Relaxed structures from a DFT study of Si on Ga's site in free-standing monolayer GaS

They can include metastable forms and reference structures, such as a clean host or a free molecule. Learned potentials proposed many of the starting structures, and made any amorphous part.

A slab (Ga71S72Si, charge +2, net moment 1 μB), relaxed in r2SCAN+rVV10:
144
Lattice="21.4627 0 0 -10.7314 18.5873 0 0 0 21" pbc="T T F"
S 3.591 2.072 8.179
S 7.155 2.061 8.222
S 10.733 2.058 8.229
S 14.31 2.061 8.222
S 17.875 2.072 8.179
S -1.789 5.165 8.201
S 1.792 5.165 8.201
S 5.364 5.164 8.221
S 16.102 5.164 8.222
S -3.58 8.257 8.221
S 0.001 8.254 8.235
S 3.583 8.256 8.223
S 7.15 8.264 8.226
S 14.316 8.264 8.23
S -5.369 11.357 8.221
S 5.373 11.356 8.223
S 8.941 11.36 8.221
S 12.524 11.361 8.222
S 10.733 14.442 8.179
S -7.151 14.454 8.2
S -3.581 14.459 8.232
S 3.584 14.46 8.236
S 7.155 14.454 8.201
S -5.361 17.554 8.201
S -1.789 17.559 8.221
S 1.791 17.56 8.221
S 5.364 17.554 8.2
S 0.001 2.051 8.256
S 8.938 5.159 8.261
S 12.527 5.159 8.262
S 10.732 8.267 8.261
S -1.794 11.355 8.259
S 1.796 11.355 8.264
S 0.001 14.463 8.26
S -8.954 17.561 8.256
S 8.956 17.561 8.256
Ga 0.002 0 9.303
Ga 3.601 0.019 9.255
Ga 17.864 0.019 9.255
Ga 1.818 3.106 9.256
Ga 5.37 3.099 9.286
Ga 8.942 3.079 9.3
Ga 12.523 3.077 9.3
Ga 16.096 3.099 9.286
Ga 19.648 3.107 9.256
Ga -3.572 6.194 9.295
Ga 0.001 6.18 9.286
Ga 3.576 6.192 9.295
Ga 7.138 6.204 9.3
Ga 10.732 6.195 9.298
Ga 14.328 6.203 9.3
Ga -5.358 9.297 9.304
Ga -1.795 9.274 9.3
Ga 1.797 9.272 9.3
Ga 5.364 9.295 9.304
Ga 8.927 9.304 9.3
Ga 12.537 9.304 9.3
Ga -7.151 12.395 9.295
Ga -3.596 12.395 9.3
Ga -0.001 12.392 9.298
Ga 3.6 12.395 9.3
Ga 7.157 12.395 9.295
Ga 10.732 12.388 9.286
Ga -5.376 15.496 9.285
Ga -1.802 15.505 9.3
Ga 1.802 15.505 9.3
Ga 5.381 15.497 9.286
Ga 8.951 15.459 9.256
Ga 12.516 15.459 9.255
Ga -3.579 18.584 9.295
Ga 0.001 18.58 9.304
Ga 3.582 18.584 9.295
Si 0.001 0 11.748
Ga 7.146 -0.001 11.737
Ga 14.32 -0.001 11.737
Ga 3.616 0.052 11.685
Ga 17.85 0.051 11.685
Ga 1.854 3.103 11.685
Ga 5.378 3.104 11.729
Ga 8.943 3.078 11.741
Ga 12.522 3.077 11.741
Ga 16.088 3.103 11.73
Ga 19.612 3.104 11.686
Ga -3.57 6.187 11.737
Ga 0.001 6.171 11.724
Ga 3.574 6.185 11.737
Ga 7.138 6.205 11.741
Ga 10.732 6.195 11.746
Ga 14.328 6.204 11.741
Ga -5.358 9.297 11.743
Ga -1.795 9.271 11.741
Ga 1.797 9.269 11.741
Ga 5.364 9.295 11.743
Ga 8.927 9.304 11.741
Ga 12.537 9.304 11.741
Ga -7.156 12.4 11.737
Ga -3.599 12.397 11.74
Ga -0.001 12.392 11.747
Ga 3.603 12.397 11.741
Ga 7.162 12.4 11.737
Ga 10.732 12.379 11.73
Ga 8.972 15.431 11.685
Ga 12.495 15.43 11.685
Ga -5.384 15.5 11.723
Ga -1.805 15.506 11.74
Ga 1.805 15.506 11.74
Ga 5.389 15.501 11.723
Ga 0.001 18.581 11.743
S 0.001 1.961 12.697
S -9.031 17.606 12.696
S 9.034 17.606 12.696
S 3.584 2.067 12.819
S 7.149 2.061 12.812
S 10.733 2.059 12.816
S 14.317 2.061 12.812
S 17.882 2.067 12.818
S -1.775 5.126 12.809
S 1.778 5.126 12.808
S 5.361 5.158 12.813
S 8.937 5.159 12.783
S 12.528 5.158 12.781
S 16.105 5.158 12.812
S -3.575 8.247 12.821
S 0.001 8.237 12.798
S 3.579 8.247 12.819
S 7.151 8.263 12.819
S 10.732 8.269 12.782
S 14.315 8.264 12.814
S -5.375 11.365 12.821
S -1.796 11.354 12.783
S 1.798 11.354 12.778
S 5.379 11.365 12.819
S 8.945 11.366 12.813
S 12.521 11.366 12.812
S -7.178 14.485 12.809
S -3.596 14.468 12.8
S 0.001 14.466 12.782
S 3.599 14.468 12.796
S 7.182 14.485 12.809
S 10.733 14.451 12.819
S -5.402 17.561 12.808
S -1.799 17.56 12.82
S 1.802 17.561 12.82
S 5.405 17.562 12.809

A slab (Ga71S72Si, charge +1), relaxed in r2SCAN+rVV10:
144
Lattice="21.4627 0 0 -10.7314 18.5873 0 0 0 21" pbc="T T F"
S 3.592 2.073 8.182
S 7.16 2.066 8.224
S 10.731 2.065 8.225
S 14.303 2.065 8.223
S 17.872 2.074 8.184
S -1.789 5.169 8.206
S 1.79 5.169 8.208
S 5.369 5.167 8.223
S 8.944 5.164 8.224
S 12.519 5.164 8.225
S 16.094 5.168 8.223
S -3.577 8.262 8.227
S 0.001 8.262 8.222
S 3.578 8.262 8.226
S 7.154 8.261 8.225
S 10.732 8.26 8.224
S 14.309 8.261 8.224
S -5.365 11.358 8.227
S -1.788 11.359 8.226
S 1.789 11.359 8.226
S 5.366 11.358 8.226
S 8.941 11.354 8.222
S 12.523 11.354 8.223
S 10.732 14.44 8.182
S -7.149 14.453 8.206
S -3.576 14.456 8.223
S 0 14.457 8.226
S 3.577 14.456 8.223
S 7.15 14.452 8.206
S -5.359 17.553 8.207
S -1.787 17.555 8.227
S 1.788 17.555 8.227
S 5.36 17.553 8.205
S 0 2.052 8.26
S -8.953 17.561 8.26
S 8.955 17.561 8.261
Ga 0.001 0.001 9.305
Ga 3.604 0.02 9.258
Ga 7.16 0.001 9.295
Ga 10.732 0.003 9.302
Ga 14.304 0.001 9.294
Ga 17.858 0.019 9.257
Ga 1.82 3.111 9.257
Ga 5.376 3.104 9.287
Ga 8.949 3.102 9.3
Ga 12.514 3.101 9.3
Ga 16.086 3.105 9.286
Ga 19.644 3.112 9.258
Ga -3.58 6.2 9.295
Ga 0 6.2 9.287
Ga 3.582 6.2 9.295
Ga 7.161 6.199 9.3
Ga 10.732 6.196 9.3
Ga 14.303 6.199 9.299
Ga -1.788 9.296 9.3
Ga 1.789 9.296 9.3
Ga 5.368 9.292 9.302
Ga 8.944 9.287 9.299
Ga 12.52 9.287 9.299
Ga 16.095 9.292 9.302
Ga -7.152 12.387 9.295
Ga -3.575 12.39 9.3
Ga 0 12.392 9.301
Ga 3.576 12.39 9.3
Ga 7.153 12.386 9.294
Ga 10.732 12.379 9.286
Ga -5.362 15.487 9.287
Ga -1.786 15.489 9.3
Ga 1.787 15.488 9.3
Ga 5.363 15.488 9.286
Ga 8.947 15.455 9.256
Ga 12.517 15.456 9.257
Si 0.001 0 11.748
Ga 7.154 0.003 11.736
Ga 10.732 0.002 11.741
Ga 14.31 0.003 11.735
Ga 3.62 0.053 11.686
Ga 17.843 0.052 11.685
Ga 1.856 3.107 11.685
Ga 5.384 3.109 11.729
Ga 8.949 3.101 11.738
Ga 12.514 3.101 11.738
Ga 16.078 3.109 11.728
Ga 19.609 3.109 11.686
Ga 0 6.192 11.724
Ga 3.58 6.194 11.735
Ga 7.161 6.199 11.738
Ga 10.732 6.196 11.739
Ga 14.303 6.2 11.738
Ga 17.884 6.193 11.735
Ga -1.787 9.293 11.737
Ga 1.789 9.293 11.737
Ga 5.368 9.292 11.74
Ga 8.943 9.287 11.737
Ga 12.521 9.287 11.737
Ga 16.095 9.292 11.741
Ga -3.577 12.392 11.738
Ga 0 12.392 11.739
Ga 3.578 12.392 11.737
Ga 7.157 12.391 11.735
Ga 10.732 12.37 11.728
Ga 14.306 12.392 11.735
Ga 8.968 15.425 11.685
Ga 12.497 15.426 11.686
Ga -5.369 15.491 11.724
Ga -1.789 15.489 11.738
Ga 1.79 15.489 11.737
Ga 5.371 15.492 11.723
S 0.001 1.962 12.694
S -9.031 17.606 12.693
S 9.032 17.606 12.692
S 3.585 2.069 12.818
S 7.154 2.066 12.809
S 10.732 2.065 12.817
S 14.309 2.065 12.81
S 17.879 2.069 12.815
S -1.776 5.131 12.804
S 1.777 5.131 12.802
S 5.366 5.162 12.81
S 8.943 5.163 12.815
S 12.521 5.163 12.815
S 16.097 5.163 12.81
S 0.001 8.247 12.808
S -3.573 8.253 12.812
S 3.574 8.254 12.813
S 7.155 8.261 12.816
S 10.732 8.261 12.815
S 14.309 8.261 12.817
S -5.37 11.366 12.812
S -1.79 11.358 12.813
S 1.791 11.358 12.813
S 5.371 11.365 12.812
S 8.944 11.359 12.809
S 12.52 11.359 12.809
S 10.732 14.448 12.816
S -7.175 14.483 12.804
S -3.589 14.464 12.808
S 0 14.459 12.814
S 3.59 14.464 12.807
S 7.176 14.483 12.803
S -5.399 17.56 12.803
S -1.796 17.556 12.813
S 1.797 17.556 12.812
S 5.4 17.56 12.804

A slab (Ga71S72Si, net moment 1 μB), relaxed in r2SCAN+rVV10:
144
Lattice="21.4627 0 0 -10.7314 18.5873 0 0 0 21" pbc="T T F"
S 8.925 17.544 8.15
S -0.008 2.06 8.241
S 3.58 2.066 8.223
S 10.727 2.065 8.24
S 14.302 2.068 8.224
S 17.877 2.08 8.188
S -1.785 5.177 8.22
S 1.79 5.158 8.235
S 8.939 5.16 8.243
S 12.518 5.164 8.234
S 16.097 5.172 8.224
S -3.571 8.268 8.231
S 0.007 8.264 8.238
S 3.58 8.258 8.247
S 7.152 8.256 8.24
S 10.731 8.258 8.234
S 14.313 8.263 8.229
S -5.356 11.36 8.23
S -1.78 11.363 8.237
S 1.795 11.361 8.239
S 5.37 11.356 8.239
S 8.942 11.351 8.224
S 12.528 11.353 8.224
S 7.154 14.45 8.204
S 10.74 14.441 8.188
S -7.14 14.452 8.219
S -3.57 14.46 8.238
S 0.005 14.46 8.238
S 3.579 14.457 8.226
S -8.951 17.55 8.241
S -5.369 17.558 8.235
S -1.789 17.558 8.247
S 1.789 17.558 8.239
S 5.36 17.557 8.204
S 7.151 2.064 8.251
S 5.363 5.16 8.251
Ga 17.897 0.004 9.242
Ga 8.952 15.496 9.242
Ga 3.556 0.015 9.309
Ga 10.733 0.001 9.317
Ga 14.317 0.002 9.299
Ga 1.791 3.072 9.309
Ga 5.359 3.093 9.32
Ga 8.941 3.096 9.319
Ga 12.517 3.098 9.308
Ga 16.094 3.101 9.286
Ga 19.656 3.107 9.271
Ga -3.575 6.202 9.299
Ga 0.009 6.195 9.306
Ga 3.569 6.19 9.32
Ga 7.152 6.194 9.319
Ga 10.73 6.194 9.311
Ga 14.308 6.199 9.303
Ga -5.361 9.296 9.305
Ga -1.782 9.297 9.309
Ga 1.794 9.297 9.316
Ga 5.368 9.294 9.317
Ga 8.942 9.29 9.307
Ga 12.523 9.291 9.303
Ga -7.147 12.39 9.298
Ga -3.57 12.395 9.309
Ga 0.008 12.395 9.313
Ga 3.583 12.396 9.309
Ga 7.161 12.397 9.299
Ga 10.734 12.386 9.285
Ga -5.361 15.497 9.305
Ga -1.783 15.491 9.315
Ga 1.796 15.491 9.309
Ga 5.374 15.493 9.283
Ga 12.519 15.469 9.271
Ga -3.586 18.582 9.32
Ga 10.715 18.578 9.286
Ga 3.553 0.033 11.726
Ga 14.346 0.005 11.737
Ga 17.949 0.036 11.676
Si 0.228 0.132 11.661
Ga 1.806 3.06 11.726
Ga 12.52 3.097 11.745
Ga 16.089 3.104 11.724
Ga 19.62 3.121 11.704
Ga -3.574 6.204 11.737
Ga 0.012 6.194 11.744
Ga 10.732 6.195 11.749
Ga 14.309 6.199 11.74
Ga -5.36 9.296 11.742
Ga -1.78 9.298 11.746
Ga 8.943 9.293 11.745
Ga 12.524 9.292 11.74
Ga -7.145 12.39 11.736
Ga -3.569 12.396 11.746
Ga 3.592 12.405 11.746
Ga 7.178 12.421 11.737
Ga 10.733 12.381 11.723
Ga 12.513 15.43 11.704
Ga -5.361 15.5 11.743
Ga 1.808 15.495 11.746
Ga 5.397 15.507 11.719
Ga 9.006 15.526 11.676
Ga 10.744 0.001 11.754
Ga 5.361 3.094 11.761
Ga 8.943 3.095 11.756
Ga 3.567 6.19 11.76
Ga 7.153 6.196 11.756
Ga 1.796 9.3 11.753
Ga 5.374 9.303 11.755
Ga 0.012 12.398 11.75
Ga -1.779 15.492 11.753
Ga -3.587 18.58 11.759
S 9.138 17.667 12.66
S -0.045 2.028 12.768
S 7.153 2.062 12.83
S 10.736 2.066 12.828
S 14.317 2.069 12.812
S 17.877 2.069 12.8
S 1.779 5.149 12.828
S -1.785 5.16 12.812
S 5.363 5.162 12.83
S 8.944 5.163 12.828
S 12.525 5.164 12.818
S 16.101 5.164 12.807
S -3.572 8.263 12.817
S 0.005 8.261 12.82
S 3.583 8.265 12.826
S 7.159 8.264 12.828
S 10.735 8.264 12.818
S 14.313 8.263 12.816
S -5.361 11.361 12.817
S -1.78 11.363 12.821
S 1.804 11.369 12.823
S 5.389 11.383 12.815
S 8.951 11.363 12.812
S 12.523 11.361 12.806
S 10.731 14.446 12.799
S -7.155 14.46 12.811
S -3.575 14.461 12.82
S 0.017 14.464 12.823
S 3.612 14.476 12.811
S 7.212 14.515 12.783
S -8.998 17.534 12.768
S -5.383 17.553 12.828
S -1.781 17.556 12.826
S 1.822 17.562 12.815
S 5.445 17.574 12.783
S 3.571 2.061 12.85

A slab (Ga71S72Si, net moment 1 μB), relaxed in r2SCAN+rVV10:
144
Lattice="21.4627 0 0 -10.7314 18.5873 0 0 0 21" pbc="T T F"
S 8.915 17.539 8.146
S -0.015 2.056 8.247
S 3.572 2.062 8.229
S 10.72 2.062 8.242
S 14.296 2.065 8.226
S 17.871 2.077 8.192
S -1.791 5.174 8.224
S 1.783 5.153 8.24
S 8.933 5.157 8.245
S 12.512 5.161 8.237
S 16.091 5.169 8.228
S -3.577 8.265 8.235
S 0.001 8.261 8.242
S 3.574 8.254 8.249
S 7.146 8.253 8.242
S 10.726 8.255 8.237
S 14.307 8.26 8.233
S 8.937 11.348 8.226
S 12.522 11.35 8.227
S -5.362 11.356 8.235
S -1.787 11.36 8.241
S 1.788 11.357 8.24
S 5.363 11.353 8.24
S -7.146 14.449 8.223
S 7.148 14.446 8.205
S 10.735 14.437 8.191
S -3.577 14.457 8.241
S -0.001 14.457 8.24
S 3.573 14.454 8.226
S -8.959 17.546 8.247
S -5.377 17.554 8.24
S -1.796 17.555 8.249
S 1.783 17.555 8.24
S 5.353 17.554 8.205
S 7.144 2.06 8.254
S 5.356 5.156 8.254
Ga 17.89 0 9.242
Ga 8.945 15.493 9.242
Ga 3.548 0.01 9.316
Ga 14.31 -0.001 9.301
Ga 1.783 3.067 9.316
Ga 5.352 3.09 9.324
Ga 8.934 3.093 9.321
Ga 12.511 3.095 9.31
Ga 16.088 3.099 9.289
Ga 19.651 3.103 9.276
Ga -3.581 6.199 9.303
Ga 0.002 6.192 9.31
Ga 3.562 6.186 9.323
Ga 7.146 6.19 9.321
Ga 10.724 6.191 9.314
Ga 14.302 6.196 9.307
Ga -1.788 9.294 9.313
Ga 1.787 9.293 9.318
Ga 5.362 9.29 9.319
Ga 8.936 9.287 9.309
Ga 12.517 9.288 9.307
Ga 16.096 9.292 9.309
Ga -7.153 12.387 9.303
Ga -3.576 12.392 9.313
Ga 0.001 12.392 9.315
Ga 3.577 12.393 9.31
Ga 7.154 12.393 9.3
Ga 10.728 12.383 9.288
Ga -5.368 15.493 9.31
Ga -1.789 15.488 9.318
Ga 1.79 15.488 9.31
Ga 5.367 15.49 9.283
Ga 12.513 15.466 9.276
Ga -3.592 18.579 9.323
Ga -0.005 18.585 9.319
Ga 10.701 18.57 9.291
Ga 3.548 0.027 11.733
Ga 14.341 0.003 11.739
Ga 17.945 0.033 11.677
Si 0.223 0.129 11.67
Ga 1.797 3.058 11.733
Ga 12.513 3.094 11.747
Ga 16.083 3.101 11.727
Ga 19.615 3.118 11.709
Ga -3.58 6.201 11.742
Ga 0.005 6.192 11.748
Ga 14.303 6.196 11.744
Ga -5.366 9.293 11.747
Ga 8.937 9.289 11.747
Ga 12.518 9.289 11.744
Ga -7.151 12.386 11.741
Ga 3.586 12.402 11.747
Ga 7.173 12.418 11.738
Ga 10.727 12.377 11.726
Ga 12.509 15.428 11.709
Ga -5.367 15.495 11.748
Ga 1.803 15.492 11.747
Ga 5.391 15.504 11.719
Ga 9.001 15.524 11.676
Ga 5.354 3.091 11.765
Ga 8.936 3.093 11.758
Ga 3.561 6.188 11.763
Ga 7.147 6.193 11.758
Ga 10.725 6.192 11.751
Ga -1.786 9.295 11.75
Ga 1.79 9.297 11.755
Ga 5.368 9.301 11.756
Ga -3.575 12.393 11.75
Ga 0.006 12.395 11.753
Ga -1.785 15.489 11.755
Ga -3.592 18.577 11.763
Ga 0.007 18.585 11.756
S 9.134 17.665 12.663
S -0.052 2.028 12.778
S 7.147 2.059 12.832
S 10.73 2.063 12.83
S 14.31 2.066 12.815
S 17.87 2.065 12.801
S 1.773 5.147 12.833
S -1.792 5.158 12.817
S 5.357 5.159 12.832
S 8.938 5.16 12.83
S 12.518 5.16 12.821
S 16.095 5.161 12.811
S -3.578 8.26 12.822
S 0 8.259 12.824
S 3.577 8.263 12.829
S 7.152 8.261 12.829
S 10.728 8.261 12.821
S 14.307 8.26 12.82
S -5.367 11.358 12.821
S -1.785 11.361 12.824
S 1.799 11.367 12.825
S 5.383 11.381 12.816
S 8.944 11.36 12.814
S 12.517 11.358 12.81
S 10.724 14.443 12.801
S -7.16 14.456 12.816
S -3.579 14.457 12.824
S 0.012 14.461 12.825
S 3.606 14.473 12.812
S 7.206 14.513 12.783
S -9.001 17.527 12.777
S -5.387 17.549 12.833
S -1.786 17.553 12.829
S 1.817 17.559 12.816
S 5.441 17.571 12.783
S 3.564 2.058 12.854

A slab (Ga71S72Si, charge +1), relaxed in HSE06:
144
Lattice="21.5908 0 0 -10.7954 18.6982 0 0 0 21" pbc="T T F"
S 3.614 2.086 8.178
S 7.203 2.078 8.221
S 10.795 2.077 8.223
S 14.388 2.078 8.22
S 17.977 2.087 8.178
S -1.801 5.201 8.202
S 1.801 5.2 8.204
S 5.401 5.199 8.22
S 8.997 5.194 8.223
S 12.594 5.195 8.222
S 16.19 5.199 8.22
S -3.599 8.312 8.225
S 0 8.312 8.22
S 3.6 8.311 8.225
S 7.197 8.31 8.222
S 10.796 8.309 8.222
S 14.394 8.311 8.222
S -5.397 11.426 8.226
S -1.799 11.427 8.224
S 1.799 11.427 8.223
S 5.398 11.425 8.224
S 8.994 11.421 8.22
S 12.598 11.422 8.22
S -7.192 14.539 8.203
S -3.597 14.543 8.222
S 0 14.543 8.224
S 3.597 14.543 8.22
S 7.192 14.538 8.202
S 10.796 14.526 8.178
S -5.391 17.658 8.205
S -1.798 17.66 8.226
S 1.798 17.66 8.225
S 5.391 17.658 8.202
S 0.001 2.065 8.257
S -9.006 17.666 8.258
S 9.008 17.666 8.257
Ga 3.627 0.021 9.245
Ga 17.964 0.021 9.243
Ga 1.832 3.13 9.244
Ga 19.76 3.131 9.244
Ga 9.001 15.547 9.243
Ga 12.591 15.547 9.244
Ga 0.001 0 9.288
Ga 7.202 0.002 9.285
Ga 10.795 0.003 9.292
Ga 14.389 0.002 9.283
Ga 5.41 3.123 9.275
Ga 9.002 3.12 9.289
Ga 12.589 3.12 9.289
Ga 16.181 3.124 9.274
Ga -3.602 6.237 9.283
Ga 0 6.237 9.274
Ga 3.603 6.237 9.284
Ga 7.204 6.236 9.289
Ga 10.796 6.233 9.29
Ga 14.388 6.236 9.288
Ga 5.4 9.348 9.291
Ga 8.997 9.342 9.288
Ga 12.595 9.342 9.288
Ga 16.191 9.348 9.292
Ga -1.799 9.352 9.289
Ga 1.8 9.351 9.289
Ga -7.195 12.461 9.284
Ga -3.596 12.464 9.29
Ga 0 12.466 9.291
Ga 3.597 12.464 9.289
Ga 7.196 12.46 9.283
Ga 10.796 12.452 9.274
Ga -5.394 15.58 9.276
Ga -1.797 15.581 9.29
Ga 1.797 15.581 9.289
Ga 5.395 15.58 9.274
Si 0.001 0 11.746
Ga 7.195 0.003 11.75
Ga 14.397 0.003 11.748
Ga 3.64 0.055 11.697
Ga 17.951 0.055 11.695
Ga 1.868 3.124 11.696
Ga 5.417 3.128 11.742
Ga 16.173 3.128 11.741
Ga 19.724 3.125 11.696
Ga 0 6.227 11.735
Ga 3.601 6.229 11.748
Ga 17.991 6.229 11.748
Ga 10.796 12.443 11.74
Ga 7.201 12.466 11.748
Ga 14.39 12.466 11.749
Ga 9.024 15.518 11.695
Ga 12.568 15.519 11.697
Ga -5.403 15.585 11.737
Ga 5.403 15.585 11.735
Ga 10.795 0.003 11.755
Ga 9.003 3.12 11.752
Ga 12.588 3.12 11.751
Ga 7.203 6.237 11.751
Ga 10.796 6.233 11.753
Ga 14.388 6.237 11.751
Ga -1.798 9.348 11.751
Ga 1.799 9.348 11.75
Ga 5.4 9.348 11.754
Ga 8.996 9.342 11.751
Ga 12.595 9.342 11.751
Ga 16.191 9.348 11.754
Ga -3.599 12.467 11.751
Ga 0 12.466 11.753
Ga 3.599 12.466 11.75
Ga -1.8 15.582 11.752
Ga 1.8 15.582 11.751
S 0.001 1.963 12.689
S -9.095 17.717 12.69
S 9.096 17.717 12.688
S 3.606 2.082 12.822
S 7.196 2.078 12.815
S 10.796 2.078 12.822
S 14.395 2.078 12.814
S 17.985 2.082 12.82
S -1.786 5.159 12.806
S 1.787 5.159 12.805
S 5.398 5.193 12.814
S 8.996 5.194 12.82
S 12.595 5.194 12.819
S 16.193 5.193 12.814
S -3.595 8.302 12.816
S 0 8.294 12.811
S 3.596 8.302 12.816
S 7.197 8.31 12.821
S 10.796 8.311 12.819
S 14.394 8.31 12.822
S -5.404 11.434 12.816
S -1.801 11.426 12.818
S 1.801 11.426 12.817
S 5.404 11.434 12.816
S 8.997 11.427 12.813
S 12.594 11.427 12.814
S 0 14.545 12.818
S 10.796 14.534 12.82
S -7.221 14.572 12.807
S -3.612 14.551 12.812
S 3.613 14.551 12.811
S 7.221 14.571 12.805
S -5.434 17.666 12.807
S -1.808 17.661 12.817
S 1.808 17.661 12.816
S 5.434 17.666 12.806

A slab (Ga71S72Si, charge -1), relaxed in r2SCAN+rVV10:
144
Lattice="21.4627 0 0 -10.7314 18.5873 0 0 0 21" pbc="T T F"
S 17.875 2.042 8.197
S 0.003 2.077 8.187
S 3.59 2.071 8.221
S 7.161 2.064 8.209
S 10.736 2.065 8.193
S 14.309 2.06 8.194
S -1.785 5.166 8.202
S 1.796 5.183 8.157
S 5.369 5.168 8.207
S 8.949 5.166 8.196
S 12.526 5.165 8.196
S 16.103 5.159 8.202
S -3.578 8.259 8.206
S -0.003 8.257 8.209
S 3.578 8.26 8.204
S 7.157 8.265 8.193
S 10.737 8.266 8.197
S 14.312 8.263 8.203
S -5.368 11.359 8.207
S -1.793 11.356 8.202
S 1.782 11.355 8.2
S 5.358 11.356 8.193
S 8.94 11.362 8.195
S 12.52 11.366 8.204
S -7.15 14.459 8.206
S -3.582 14.455 8.211
S -0.006 14.452 8.201
S 3.57 14.452 8.203
S 7.144 14.454 8.209
S 10.707 14.459 8.199
S 1.783 17.549 8.193
S 5.358 17.547 8.208
S 8.902 17.531 8.202
S -8.93 17.552 8.191
S -5.346 17.551 8.162
S -1.789 17.555 8.206
Ga 19.669 3.083 9.25
Ga 10.69 18.564 9.248
Ga 3.581 0.003 9.291
Ga 10.733 -0.002 9.271
Ga 1.793 3.102 9.284
Ga 5.375 3.103 9.289
Ga 8.95 3.097 9.271
Ga 12.526 3.094 9.268
Ga 16.102 3.086 9.273
Ga -3.569 6.19 9.279
Ga 0.024 6.178 9.275
Ga 3.562 6.187 9.277
Ga 7.158 6.201 9.27
Ga 10.737 6.199 9.269
Ga 14.317 6.194 9.273
Ga -5.363 9.295 9.281
Ga -1.788 9.291 9.279
Ga 1.788 9.29 9.276
Ga 5.366 9.295 9.27
Ga 8.944 9.301 9.268
Ga 12.523 9.301 9.274
Ga -7.155 12.402 9.282
Ga -3.579 12.392 9.28
Ga -0.004 12.388 9.276
Ga 3.573 12.388 9.274
Ga 7.145 12.391 9.274
Ga 10.724 12.402 9.275
Ga -5.368 15.519 9.278
Ga -1.792 15.489 9.278
Ga 1.784 15.486 9.274
Ga 5.36 15.486 9.291
Ga 8.925 15.483 9.331
Ga 12.504 15.493 9.252
Ga -3.592 18.578 9.28
Ga 3.573 18.579 9.274
Ga 7.14 18.575 9.33
Si 0.911 0.528 11.334
Ga 3.591 0.066 11.705
Ga 1.852 3.064 11.696
Ga 5.406 3.121 11.726
Ga 8.962 3.099 11.706
Ga 12.531 3.094 11.704
Ga 16.107 3.075 11.71
Ga 19.649 3.054 11.681
Ga -3.561 6.178 11.716
Ga 0.037 6.164 11.718
Ga 3.562 6.189 11.721
Ga 7.165 6.21 11.705
Ga 10.741 6.201 11.705
Ga 14.32 6.193 11.709
Ga -5.361 9.295 11.718
Ga -1.787 9.287 11.714
Ga 1.786 9.286 11.713
Ga 5.365 9.296 11.705
Ga 8.946 9.305 11.704
Ga 12.525 9.304 11.711
Ga -7.16 12.413 11.718
Ga -3.58 12.394 11.715
Ga -0.006 12.387 11.713
Ga 3.571 12.386 11.711
Ga 7.142 12.399 11.709
Ga 10.718 12.412 11.712
Ga -5.373 15.534 11.722
Ga -1.795 15.489 11.714
Ga 1.781 15.485 11.712
Ga 5.363 15.487 11.731
Ga 12.47 15.49 11.683
Ga -3.587 18.577 11.724
Ga 0.003 18.585 11.706
Ga 3.578 18.572 11.709
Ga 8.918 15.585 11.772
Ga 7.224 18.518 11.771
S -0.001 2.003 12.72
S -8.995 17.588 12.719
S 3.652 2.108 12.832
S 7.189 2.068 12.787
S 10.745 2.066 12.781
S 14.307 2.059 12.779
S 17.878 2.051 12.786
S -1.77 5.128 12.769
S 1.807 5.185 12.836
S 5.386 5.192 12.785
S 8.955 5.17 12.777
S 12.527 5.163 12.777
S 16.103 5.154 12.78
S -0.003 8.249 12.778
S -3.574 8.251 12.788
S 3.582 8.266 12.78
S 7.162 8.272 12.78
S 10.736 8.266 12.778
S 14.31 8.261 12.784
S -5.371 11.365 12.789
S -1.793 11.354 12.788
S 1.78 11.352 12.785
S 5.357 11.351 12.783
S 8.937 11.361 12.78
S 12.516 11.367 12.782
S 3.559 14.445 12.786
S 7.132 14.431 12.791
S -7.175 14.49 12.772
S -3.587 14.457 12.781
S -0.008 14.451 12.786
S 10.716 14.458 12.788
S 1.778 17.55 12.783
S 5.333 17.548 12.791
S 8.933 17.549 12.827
S -5.332 17.556 12.843
S -1.779 17.555 12.782
